Relaxed crystal structures

CdGa2SnAs4 (I-42m), relaxed in HSE06+D3:
{"group": "I-42m", "cell": {"a": 5.804, "c": 11.626}, "sites": [["Cd", "2a", 0, 0, 0], ["Ga", "4d", 0, 0.5, 0.25], ["Sn", "2b", 0, 0, 0.5], ["As", "8i", 0.2507, 0.2507, 0.1344]]}

CdAl2SnAs4 (I-42m), relaxed in HSE06+D3:
{"group": "I-42m", "cell": {"a": 5.817, "c": 11.538}, "sites": [["Cd", "2a", 0, 0, 0], ["Al", "4d", 0, 0.5, 0.25], ["Sn", "2b", 0, 0, 0.5], ["As", "8i", 0.2517, 0.2517, 0.1354]]}

HgGa2SnAs4 (I-42m), relaxed in HSE06+D3:
{"group": "I-42m", "cell": {"a": 5.807, "c": 11.618}, "sites": [["Hg", "2a", 0, 0, 0], ["Ga", "4d", 0, 0.5, 0.25], ["Sn", "2b", 0, 0, 0.5], ["As", "8i", 0.2506, 0.2506, 0.1344]]}

CdIn2SnAs4 (I-42m), relaxed in HSE06+D3:
{"group": "I-42m", "cell": {"a": 6.039, "c": 11.945}, "sites": [["Cd", "2a", 0, 0, 0], ["In", "4d", 0, 0.5, 0.25], ["Sn", "2b", 0, 0, 0.5], ["As", "8i", 0.2523, 0.2523, 0.1244]]}

CdIn2SnP4 (I-42m), relaxed in HSE06+D3:
{"group": "I-42m", "cell": {"a": 5.841, "c": 11.54}, "sites": [["Cd", "2a", 0, 0, 0], ["In", "4d", 0, 0.5, 0.25], ["Sn", "2b", 0, 0, 0.5], ["P", "8i", 0.2539, 0.2539, 0.1243]]}

HgIn2SnP4 (I-42m), relaxed in HSE06+D3:
{"group": "I-42m", "cell": {"a": 5.83, "c": 11.549}, "sites": [["Hg", "2a", 0, 0, 0], ["In", "4d", 0, 0.5, 0.25], ["Sn", "2b", 0, 0, 0.5], ["P", "8i", 0.2532, 0.2532, 0.1241]]}

CdGa2SnP4 (I-42m), relaxed in HSEsol:
{"group": "I-42m", "cell": {"a": 5.619, "c": 11.252}, "sites": [["Cd", "2a", 0, 0, 0], ["Ga", "4d", 0, 0.5, 0.25], ["Sn", "2b", 0, 0, 0.5], ["P", "8i", 0.2521, 0.2521, 0.1347]]}
